Relaxed structures from a DFT study of these cases:
- H in place of one Al atom in the top plane of the Al/Sc-terminated Al3Sc(111) surface; H sits at the side of the vacancy
- H in place of one Al atom 2.5 Å below the Al/Sc-terminated Al3Sc(111) surface; H sits at the side of the vacancy
- H in place of one Al atom 4.9 Å below the Al/Sc-terminated Al3Sc(111) surface; H sits at the side of the vacancy

They can include metastable forms, forms that only their symmetry keeps from distorting, and reference structures, such as a clean host or a free molecule. Many lattices were held, and may come from another functional. Learned potentials proposed many of the starting structures, and made any amorphous part.

A slab (53 Al, 1 H and 18 Sc atoms), relaxed in rev-vdW-DF2 with the first 24 atoms held:
72
Lattice="10.0212 0 0 -5.0106 8.6786 0 0 0 25.3" pbc="T T F"
Sc 3.34 0 5.5
Al 8.351 0 5.5
Al 0.835 1.446 5.5
Al 5.846 1.446 5.5
Sc -1.67 2.893 5.5
Al 3.34 2.893 5.5
Al 0.835 4.339 5.5
Al 5.846 4.339 5.5
Al -1.67 5.786 5.5
Sc 3.34 5.786 5.5
Al -4.176 7.232 5.5
Al 0.835 7.232 5.5
Al 1.67 0 7.862
Sc 6.681 0 7.862
Al -0.835 1.446 7.862
Al 4.176 1.446 7.862
Sc 1.67 2.893 7.862
Al 6.681 2.893 7.862
Al -0.835 4.339 7.862
Al 4.175 4.339 7.862
Sc -3.34 5.786 7.862
Al 1.67 5.786 7.862
Al -0.835 7.232 7.862
Al 4.175 7.232 7.862
Sc 0 0.002 10.239
Al 5.022 0.002 10.241
Al 7.518 1.449 10.24
Al 2.503 1.456 10.236
Al 0.008 2.894 10.241
Sc 5.012 2.893 10.238
Al -2.509 4.35 10.244
Al 2.508 4.343 10.236
Sc 0.005 5.792 10.236
Al 5.013 5.787 10.238
Al -2.504 7.238 10.228
Al 2.505 7.24 10.244
Sc 3.343 0.01 12.602
Al 8.349 0.001 12.612
Al 0.829 1.436 12.627
Al 5.858 1.444 12.609
Sc -1.664 2.902 12.62
Al 3.343 2.892 12.611
Al 0.845 4.334 12.594
Al 5.838 4.328 12.625
Al -1.672 5.795 12.59
Sc 3.345 5.786 12.62
Al -4.171 7.232 12.599
Al 0.832 7.227 12.626
Al -0.841 4.387 14.94
Sc -3.343 5.811 14.932
Sc 6.701 0.008 15.011
Al 4.2 1.446 15.007
Al -0.852 1.489 15.023
Sc 1.666 2.882 14.968
Al 6.734 2.912 15.03
Al 1.707 5.761 14.997
Al 4.177 7.24 15.018
Al -0.859 7.277 14.994
Al -3.311 8.672 15.009
Al 4.162 4.371 15.052
Sc 9.994 0.034 17.331
Sc 5.086 2.854 17.327
Sc -0.001 5.773 17.268
Al 2.609 1.394 17.402
Al -0.056 2.969 17.396
Al -2.485 4.435 17.443
Al 2.546 7.069 17.396
Al -0.083 8.609 17.389
Al 2.504 4.29 17.535
Al 5.013 5.752 17.514
Al -2.5 7.249 17.522
H -0.223 1.691 18.493

A slab (53 Al, 1 H and 18 Sc atoms), relaxed in rev-vdW-DF2 with the first 24 atoms held:
72
Lattice="10.0212 0 0 -5.0106 8.6786 0 0 0 25.3" pbc="T T F"
Sc 3.34 0 5.5
Al 8.351 0 5.5
Al 0.835 1.446 5.5
Al 5.846 1.446 5.5
Sc -1.67 2.893 5.5
Al 3.34 2.893 5.5
Al 0.835 4.339 5.5
Al 5.846 4.339 5.5
Al -1.67 5.786 5.5
Sc 3.34 5.786 5.5
Al -4.176 7.232 5.5
Al 0.835 7.232 5.5
Al 1.67 0 7.862
Sc 6.681 0 7.862
Al -0.835 1.446 7.862
Al 4.176 1.446 7.862
Sc 1.67 2.893 7.862
Al 6.681 2.893 7.862
Al -0.835 4.339 7.862
Al 4.175 4.339 7.862
Sc -3.34 5.786 7.862
Al 1.67 5.786 7.862
Al -0.835 7.232 7.862
Al 4.175 7.232 7.862
Al 5.024 0.004 10.247
Sc 10.018 0 10.237
Al 7.516 1.446 10.243
Al 2.503 1.453 10.234
Al 0.008 2.893 10.24
Sc 5.013 2.892 10.233
Al -2.509 4.346 10.241
Al 2.508 4.345 10.227
Sc 0.006 5.795 10.241
Al 5.017 5.788 10.234
Al -2.504 7.235 10.231
Al 2.502 7.247 10.25
Al 8.335 0.003 12.64
Al 0.823 1.429 12.616
Al 5.859 1.433 12.621
Sc -1.655 2.906 12.612
Al 3.345 2.89 12.592
Al 0.846 4.343 12.59
Al 5.843 4.327 12.614
Al -1.671 5.793 12.59
Sc 3.349 5.784 12.608
Al 5.842 7.235 12.6
Sc -1.679 8.673 12.599
Al 0.845 7.243 12.656
Al 4.136 1.442 14.949
Sc 1.674 2.898 14.905
Sc -3.335 5.799 14.927
Al 1.698 0 15.02
Al -0.832 1.483 15.037
Al 6.728 2.93 14.97
Al -0.817 4.352 14.978
Al 4.16 4.357 15.022
Al 1.709 5.778 15
Al 4.156 7.226 15.023
Al -0.847 7.26 15.011
Sc 6.683 0.061 15.15
H 6.155 1.001 17.12
Sc 5.087 2.755 17.251
Sc 0.014 5.735 17.293
Sc 4.977 8.641 17.326
Al 0.044 2.88 17.435
Al -2.464 4.32 17.424
Al 2.513 1.382 17.485
Al 2.54 4.233 17.502
Al 5.027 5.691 17.492
Al 2.555 6.964 17.46
Al -0.172 8.55 17.464
Al -2.556 7.165 17.562

A slab (53 Al, 1 H and 18 Sc atoms), relaxed in rev-vdW-DF2 with the first 24 atoms held:
72
Lattice="10.0212 0 0 -5.0106 8.6786 0 0 0 25.3" pbc="T T F"
Sc 3.34 0 5.5
Al 8.351 0 5.5
Al 0.835 1.446 5.5
Al 5.846 1.446 5.5
Sc -1.67 2.893 5.5
Al 3.34 2.893 5.5
Al 0.835 4.339 5.5
Al 5.846 4.339 5.5
Al -1.67 5.786 5.5
Sc 3.34 5.786 5.5
Al -4.176 7.232 5.5
Al 0.835 7.232 5.5
Al 1.67 0 7.862
Sc 6.681 0 7.862
Al -0.835 1.446 7.862
Al 4.176 1.446 7.862
Sc 1.67 2.893 7.862
Al 6.681 2.893 7.862
Al -0.835 4.339 7.862
Al 4.175 4.339 7.862
Sc -3.34 5.786 7.862
Al 1.67 5.786 7.862
Al -0.835 7.232 7.862
Al 4.175 7.232 7.862
Sc 0 0.003 10.239
Al 5.017 0.003 10.242
Al 7.517 1.447 10.241
Al 2.504 1.454 10.237
Al 0.009 2.893 10.241
Sc 5.012 2.892 10.238
Al -2.507 4.344 10.239
Al 2.509 4.343 10.24
Sc 0.004 5.79 10.237
Al 5.017 5.787 10.238
Al -2.504 7.237 10.233
Al 2.506 7.238 10.245
Sc 3.34 0.006 12.616
Al 8.356 0.007 12.62
Al 0.833 1.441 12.629
Al 5.852 1.446 12.613
Sc -1.663 2.899 12.617
Al 3.345 2.895 12.609
Al 0.847 4.34 12.597
Al 5.842 4.328 12.614
Al -1.667 5.787 12.588
Sc 3.353 5.796 12.627
Al -4.171 7.239 12.597
Al 0.835 7.237 12.611
Sc -3.327 5.789 14.901
Sc 6.678 0.011 14.995
Al 4.173 1.439 15.021
Al -0.841 1.48 15.041
Sc 1.687 2.912 14.955
Al 6.731 2.892 15.023
Al -0.829 4.338 14.978
Al 4.186 4.358 15.027
Al 1.683 5.775 14.965
Al -0.86 7.25 14.992
Al -3.319 8.677 15.049
Al 4.165 7.229 15.065
Sc 5.056 2.834 17.319
Sc -0.004 5.775 17.266
Al -2.471 4.368 17.426
Al 5.061 5.702 17.427
Al 2.496 7.132 17.439
Al -0.145 8.601 17.378
Sc 4.946 8.676 17.369
Al 2.506 1.431 17.528
Al 0.035 2.925 17.463
Al 2.54 4.367 17.526
Al -2.533 7.218 17.514
H 3.35 8.147 18.497

A slab (53 Al, 1 H and 18 Sc atoms), relaxed in rev-vdW-DF2 with the first 24 atoms held:
72
Lattice="10.0212 0 0 -5.0106 8.6786 0 0 0 25.3" pbc="T T F"
Sc 3.34 0 5.5
Al 8.351 0 5.5
Al 0.835 1.446 5.5
Al 5.846 1.446 5.5
Sc -1.67 2.893 5.5
Al 3.34 2.893 5.5
Al 0.835 4.339 5.5
Al 5.846 4.339 5.5
Al -1.67 5.786 5.5
Sc 3.34 5.786 5.5
Al -4.176 7.232 5.5
Al 0.835 7.232 5.5
Al 1.67 0 7.862
Sc 6.681 0 7.862
Al -0.835 1.446 7.862
Al 4.176 1.446 7.862
Sc 1.67 2.893 7.862
Al 6.681 2.893 7.862
Al -0.835 4.339 7.862
Al 4.175 4.339 7.862
Sc -3.34 5.786 7.862
Al 1.67 5.786 7.862
Al -0.835 7.232 7.862
Al 4.175 7.232 7.862
Sc 0.002 0.01 10.246
Al 5.019 0.007 10.241
Al 7.516 1.448 10.234
Al 2.503 1.455 10.24
Al 0.007 2.895 10.245
Al -2.504 4.342 10.236
Al 2.504 4.338 10.244
Sc 0.007 5.786 10.228
Al 5.029 5.791 10.241
Al -2.505 7.231 10.241
Al 2.506 7.244 10.233
Sc 5.016 2.904 10.252
Sc 3.32 0.011 12.615
Al 5.839 1.44 12.61
Al 0.812 1.465 12.647
Al 3.327 2.904 12.615
Sc 8.346 2.893 12.625
Al 0.811 4.363 12.642
Al -1.673 5.788 12.567
Sc 3.365 5.788 12.594
Al -4.178 7.24 12.624
Al 0.838 7.234 12.595
Al 3.326 8.676 12.606
Al 5.875 4.338 12.659
Al -0.854 7.356 14.946
Al 4.151 1.465 14.997
Al 9.142 1.485 15.043
Sc 1.634 2.903 14.987
Al 4.173 4.36 15.013
Sc -3.263 5.783 15.004
Al 1.751 5.783 14.967
Al 4.17 7.201 15.01
Al -3.325 8.677 15.039
Sc 1.655 8.669 14.961
Al 6.722 2.891 15.07
H -1.255 5.678 15.381
Sc -0.145 5.676 17.066
Sc 4.927 2.85 17.308
Sc 4.935 8.634 17.304
Al 2.421 4.354 17.445
Al -0.12 8.612 17.449
Al 2.426 1.388 17.506
Al -0.103 2.795 17.514
Al 4.931 5.747 17.524
Al 2.431 7.151 17.479
Al 7.426 1.383 17.59
Al 7.391 4.238 17.579
Al -2.585 7.246 17.592

A slab (53 Al, 1 H and 18 Sc atoms), relaxed in rev-vdW-DF2 with the first 24 atoms held:
72
Lattice="10.0212 0 0 -5.0106 8.6786 0 0 0 25.3" pbc="T T F"
Sc 3.34 0 5.5
Al 8.351 0 5.5
Al 0.835 1.446 5.5
Al 5.846 1.446 5.5
Sc -1.67 2.893 5.5
Al 3.34 2.893 5.5
Al 0.835 4.339 5.5
Al 5.846 4.339 5.5
Al -1.67 5.786 5.5
Sc 3.34 5.786 5.5
Al -4.176 7.232 5.5
Al 0.835 7.232 5.5
Al 1.67 0 7.862
Sc 6.681 0 7.862
Al -0.835 1.446 7.862
Al 4.176 1.446 7.862
Sc 1.67 2.893 7.862
Al 6.681 2.893 7.862
Al -0.835 4.339 7.862
Al 4.175 4.339 7.862
Sc -3.34 5.786 7.862
Al 1.67 5.786 7.862
Al -0.835 7.232 7.862
Al 4.175 7.232 7.862
Sc 0.004 0.006 10.248
Al 5.015 0.006 10.233
Al 7.513 1.446 10.232
Al 2.501 1.456 10.238
Al 0.001 2.892 10.241
Sc 5.015 2.903 10.246
Al -2.505 4.342 10.241
Al 2.502 4.336 10.246
Sc 0.002 5.787 10.236
Al 5.023 5.787 10.241
Al -2.507 7.224 10.246
Al 2.505 7.241 10.234
Sc 3.319 0.016 12.598
Al 5.836 1.44 12.603
Al 0.81 1.462 12.644
Al 3.335 2.897 12.621
Sc 8.345 2.884 12.62
Al 5.878 4.341 12.65
Al 0.814 4.353 12.634
Al -1.649 5.779 12.626
Sc 3.354 5.781 12.598
Al -4.168 7.221 12.625
Al 0.842 7.249 12.584
Al 3.335 8.671 12.607
Al -0.86 7.301 14.948
Sc 1.657 8.655 14.944
Al 4.138 1.413 15.007
Al 9.138 1.481 15.038
Al 6.677 2.844 15.02
Sc 1.625 2.89 14.985
Al 4.166 4.355 15.011
Sc -3.266 5.741 15.03
Al 1.696 5.775 14.958
Al 4.158 7.183 15.012
Al -3.333 8.662 15.019
H -1.766 4.815 16.087
Sc -0.145 5.669 17.097
Sc 4.956 2.864 17.295
Sc 4.959 8.63 17.287
Al 2.453 1.388 17.502
Al 2.431 4.351 17.452
Al 4.942 5.75 17.504
Al 2.448 7.149 17.454
Al -0.074 8.639 17.464
Al 7.459 1.383 17.555
Al -0.062 2.781 17.566
Al 7.461 4.258 17.635
Al -2.532 7.266 17.581

A slab (53 Al, 1 H and 18 Sc atoms), relaxed in rev-vdW-DF2 with the first 24 atoms held:
72
Lattice="10.0212 0 0 -5.0106 8.6786 0 0 0 25.3" pbc="T T F"
Sc 3.34 0 5.5
Al 8.351 0 5.5
Al 0.835 1.446 5.5
Al 5.846 1.446 5.5
Sc -1.67 2.893 5.5
Al 3.34 2.893 5.5
Al 0.835 4.339 5.5
Al 5.846 4.339 5.5
Al -1.67 5.786 5.5
Sc 3.34 5.786 5.5
Al -4.176 7.232 5.5
Al 0.835 7.232 5.5
Al 1.67 0 7.862
Sc 6.681 0 7.862
Al -0.835 1.446 7.862
Al 4.176 1.446 7.862
Sc 1.67 2.893 7.862
Al 6.681 2.893 7.862
Al -0.835 4.339 7.862
Al 4.175 4.339 7.862
Sc -3.34 5.786 7.862
Al 1.67 5.786 7.862
Al -0.835 7.232 7.862
Al 4.175 7.232 7.862
Sc 0.006 0.008 10.247
Al 5.019 0.006 10.235
Al 7.515 1.445 10.234
Al 2.502 1.456 10.238
Al 0.001 2.893 10.241
Sc 5.015 2.901 10.247
Al -2.505 4.34 10.241
Al 2.502 4.337 10.245
Sc 0.001 5.787 10.238
Al 5.021 5.787 10.238
Al -2.506 7.228 10.245
Al 2.506 7.243 10.235
Sc 3.323 0.01 12.598
Al 5.847 1.436 12.608
Al 0.812 1.467 12.642
Sc -1.67 2.893 12.628
Al 3.336 2.89 12.613
Al 5.875 4.33 12.642
Al 0.821 4.354 12.627
Al -1.65 5.78 12.627
Sc 3.358 5.776 12.598
Al 5.845 7.227 12.613
Al 0.848 7.255 12.59
Al 3.331 8.674 12.608
Al 4.148 1.397 14.995
Sc 1.646 2.897 14.984
Al 4.166 4.339 15.003
Sc -3.324 5.766 14.984
Al 1.701 5.775 14.958
Al 4.146 7.184 14.995
Al -0.859 7.254 14.957
Al -3.336 8.67 15.003
Sc 1.669 8.676 14.969
Al 9.151 1.495 15.056
Al 6.741 2.886 15.055
Sc -0.121 5.576 17.11
Sc 4.954 2.813 17.282
Sc 4.97 8.59 17.282
Al 2.447 4.312 17.449
Al -2.499 7.168 17.449
Al 2.513 1.317 17.506
Al 4.895 5.728 17.506
Al 2.449 7.122 17.474
Al -0.068 8.575 17.474
Al 7.479 1.382 17.56
Al 0.089 2.66 17.565
Al 7.27 4.299 17.565
H -0.989 4.074 18.127

A slab (53 Al, 1 H and 18 Sc atoms), relaxed in rev-vdW-DF2 with the first 24 atoms held:
72
Lattice="10.0212 0 0 -5.0106 8.6786 0 0 0 25.3" pbc="T T F"
Sc 3.34 0 5.5
Al 8.351 0 5.5
Al 0.835 1.446 5.5
Al 5.846 1.446 5.5
Sc -1.67 2.893 5.5
Al 3.34 2.893 5.5
Al 0.835 4.339 5.5
Al 5.846 4.339 5.5
Al -1.67 5.786 5.5
Sc 3.34 5.786 5.5
Al -4.176 7.232 5.5
Al 0.835 7.232 5.5
Al 1.67 0 7.862
Sc 6.681 0 7.862
Al -0.835 1.446 7.862
Al 4.176 1.446 7.862
Sc 1.67 2.893 7.862
Al 6.681 2.893 7.862
Al -0.835 4.339 7.862
Al 4.175 4.339 7.862
Sc -3.34 5.786 7.862
Al 1.67 5.786 7.862
Al -0.835 7.232 7.862
Al 4.175 7.232 7.862
Sc 10.004 0 10.239
Al 2.493 1.449 10.244
Al -0.007 2.896 10.24
Sc 5.002 2.887 10.242
Sc 0.015 5.781 10.221
Al 5.008 5.781 10.203
Al -2.502 7.231 10.227
Al 2.498 7.234 10.249
Al 0.004 8.675 10.24
Al 7.495 1.46 10.261
Al 2.529 4.339 10.273
Al 7.486 4.357 10.276
Al 0.83 1.467 12.601
Al 5.815 1.47 12.621
Al 3.356 2.885 12.632
Sc 8.332 2.886 12.624
Al 0.838 4.336 12.597
Al -1.643 5.774 12.581
Sc 3.411 5.779 12.645
Al 0.827 7.228 12.604
Al -4.174 7.29 12.564
Sc -1.687 8.665 12.624
Al 3.331 8.67 12.624
H 5.457 5.609 13.08
Sc 6.58 5.758 14.831
Sc 1.609 2.871 14.945
Al 9.124 1.449 15.026
Al 6.652 2.868 15.018
Al -0.931 4.31 14.999
Al 1.643 5.773 14.995
Al -0.906 7.226 15.013
Al -3.378 8.647 15.013
Sc 1.613 8.664 14.95
Al 4.095 1.38 15.057
Al 4.097 4.326 15.055
Al 4.086 7.204 15.09
Sc 4.961 2.872 17.315
Sc -0.049 5.763 17.284
Sc 4.964 8.669 17.331
Al 2.458 1.411 17.52
Al 7.471 1.461 17.525
Al -0.069 2.881 17.473
Al 2.475 4.339 17.52
Al 7.467 4.327 17.494
Al 4.959 5.772 17.507
Al -2.553 7.211 17.5
Al 2.47 7.208 17.505
Al -0.07 8.654 17.49

A slab (53 Al, 1 H and 18 Sc atoms), relaxed in rev-vdW-DF2 with the first 24 atoms held:
72
Lattice="10.0212 0 0 -5.0106 8.6786 0 0 0 25.3" pbc="T T F"
Sc 3.34 0 5.5
Al 8.351 0 5.5
Al 0.835 1.446 5.5
Al 5.846 1.446 5.5
Sc -1.67 2.893 5.5
Al 3.34 2.893 5.5
Al 0.835 4.339 5.5
Al 5.846 4.339 5.5
Al -1.67 5.786 5.5
Sc 3.34 5.786 5.5
Al -4.176 7.232 5.5
Al 0.835 7.232 5.5
Al 1.67 0 7.862
Sc 6.681 0 7.862
Al -0.835 1.446 7.862
Al 4.176 1.446 7.862
Sc 1.67 2.893 7.862
Al 6.681 2.893 7.862
Al -0.835 4.339 7.862
Al 4.175 4.339 7.862
Sc -3.34 5.786 7.862
Al 1.67 5.786 7.862
Al -0.835 7.232 7.862
Al 4.175 7.232 7.862
Sc 10.005 0.006 10.226
Al 2.494 1.448 10.234
Al 0 2.892 10.244
Sc 5.003 2.882 10.238
Sc 0.006 5.779 10.225
Al -2.499 7.244 10.216
Al 2.507 7.224 10.249
Al 0.01 8.67 10.242
Al 7.497 1.46 10.257
Al 2.533 4.343 10.264
Al 7.49 4.35 10.264
Al 5.031 5.774 10.252
Al 0.818 1.425 12.604
Al 5.818 1.467 12.617
Al 3.308 2.852 12.592
Sc 8.33 2.884 12.621
Al 0.825 4.339 12.596
Al -1.697 5.772 12.575
Al 0.822 7.209 12.609
Al -4.184 7.258 12.57
Sc -1.679 8.663 12.614
Al 3.32 8.662 12.604
Sc 3.406 5.747 12.666
H 5.074 4.877 13.641
Sc 6.565 5.726 14.849
Sc 1.628 2.88 14.929
Sc 1.623 8.661 14.943
Al 4.117 1.395 15.035
Al 9.146 1.445 15.015
Al 6.698 2.837 15.049
Al -0.913 4.318 14.984
Al 1.681 5.773 15.012
Al -0.899 7.223 15
Al -3.349 8.653 15.019
Al 4.092 4.315 15.061
Al 4.108 7.24 15.056
Sc 4.968 2.881 17.296
Sc -0.039 5.771 17.271
Sc 4.974 8.675 17.326
Al 2.471 1.417 17.497
Al 7.478 1.463 17.529
Al -0.059 2.894 17.471
Al 7.482 4.331 17.476
Al 4.948 5.778 17.463
Al -2.546 7.214 17.506
Al 2.467 7.212 17.499
Al -0.07 8.663 17.483
Al 2.456 4.341 17.56
